Relaxed surfaces of SrCuSi (P63/mmc)

Miller indices refer to the conventional cell with roughly a = 4.1 Å, c = 9.4 Å. A slab's termination, or an adsorbate's site, needn't be the most stable one. Unless it was free, the lattice is the bulk crystal's, which may come from another functional.

A (10-13) slab with NH3 added as an adsorbate (Cu16H3NSi16Sr16), relaxed in r2SCAN with the first 25 atoms held:
52
Lattice="8.1644 0 0 2.0411 14.1735 0 0 0 24.7808" pbc="T T F"
Sr 8.146 3.651 6.504
Si 8.161 6.676 6.82
Cu 2.015 5.625 7.456
Cu 6.143 5.627 7.472
Si 4.083 4.263 7.617
Sr 1.942 9.052 7.684
Sr 6.223 9.061 7.664
Cu 2.043 12.173 7.946
Cu 6.121 12.16 7.962
Si 4.079 11.383 8.537
Si 8.168 11.47 8.626
Sr 2.051 0.497 8.915
Sr 6.109 0.525 8.933
Si 2.028 3.841 8.98
Si 6.13 3.85 9.02
Cu 8.163 2.833 9.619
Cu 4.078 2.927 9.675
Sr 8.152 6.319 10.014
Sr 4.1 6.356 10.125
Cu 4.084 9.591 10.091
Cu 8.164 9.644 10.165
Si 2.046 8.659 10.971
Si 6.121 8.698 10.969
Sr 2.058 11.994 11.139
Sr 6.107 12.008 11.142
Si 8.167 1.134 11.316
Si 4.077 1.168 11.305
Cu 6.122 0.181 12.116
Cu 2.04 0.235 12.19
Sr 2.026 3.471 12.156
Sr 6.132 3.51 12.269
Cu 2.046 6.905 12.606
Cu 6.125 6.985 12.647
Si 4.098 5.997 13.306
Si 8.155 5.979 13.25
Sr 8.181 9.295 13.341
Sr 4.075 9.324 13.358
Si 8.163 12.521 13.662
Si 4.083 12.609 13.752
Cu 2.043 11.833 14.332
Cu 6.121 11.82 14.332
Sr 4.18 0.775 14.595
Sr 8.061 0.769 14.614
Si 2.026 5.555 14.659
Cu 4.113 4.208 14.814
Cu 8.134 4.2 14.796
Si 6.121 3.146 15.454
Sr 6.148 6.201 15.827
H 3.392 6.647 16.855
N 4.151 6.929 17.487
H 3.926 7.866 17.807
H 4.06 6.322 18.296
